Relaxed crystal structures

B3PO3 (R3), relaxed in r2SCAN:
{"group": "R3", "cell": {"a": 9.108, "c": 3.981}, "sites": [["P", "3a", 0, 0, 0.21], ["B", "9b", 0.2003, 0.1963, 0.054], ["O", "9b", 0.3511, 0.2181, 0.1835]]}

B3PO3 (Amm2), relaxed in r2SCAN:
{"group": "Amm2", "cell": {"a": 5.502, "b": 3.342, "c": 8.972}, "sites": [["P", "2a", 0, 0, 0.5], ["B", "2a", 0, 0, 0.1328], ["B", "4c", 0.2707, 0, 0.3608], ["O", "4c", 0.2241, 0, 0.2145], ["O", "2b", 0.5, 0, 0.4193]]}
